Relaxed surfaces of MnAuHg (I4mm)

Miller indices refer to the conventional cell with roughly a = 3.5 Å, c = 8.9 Å. A slab's termination, or an adsorbate's site, needn't be the most stable one. Unless it was free, the lattice is the bulk crystal's, which may come from another functional.

A (110) slab (5 Au, 5 Hg and 5 Mn atoms, net moment 22.2 μB), relaxed in r2SCAN:
15
Lattice="4.9692 0 0 -2.4846 4.4141 0 0 0 24.2184" pbc="T T F"
Hg 2.485 1.58 6.789
Au 0 3.114 7.142
Mn 0 0.007 7.173
Mn 2.485 0.011 9.556
Hg 0 1.527 9.609
Au 2.485 3.061 9.622
Hg 2.485 1.509 12.109
Au 0 3.078 12.109
Mn 2.485 4.401 12.109
Hg 0 1.527 14.61
Au 2.485 3.061 14.597
Mn 2.485 0.011 14.662
Mn 0 0.007 17.045
Au 0 3.114 17.076
Hg 2.485 1.58 17.43

A (211) slab (7 Au, 7 Hg and 7 Mn atoms, net moment 31.4 μB), relaxed in r2SCAN with the first 7 atoms held:
21
Lattice="5.0654 0 0 1.4092 6.9545 0 0 0 24.5702" pbc="T T F"
Hg 3.967 3.861 10.736
Mn 1.418 5.184 11.242
Au 4.1 6.594 11.781
Hg 5.186 0.951 12.283
Mn 2.637 2.274 12.789
Au 5.319 3.684 13.328
Hg 2.749 4.996 13.83
Hg 5.258 3.142 7.181
Au 2.82 1.829 7.373
Mn 2.613 4.265 8.284
Hg 1.236 0 8.83
Au 5.22 5.586 8.759
Mn 3.848 1.178 9.737
Au 1.437 2.556 10.236
Mn 5.287 6.285 14.376
Au 1.503 0.754 14.832
Hg 4.124 1.899 15.742
Mn 1.565 3.298 15.807
Au 4.208 4.58 16.339
Mn 2.638 0.093 17.153
Hg 1.601 5.836 17.23
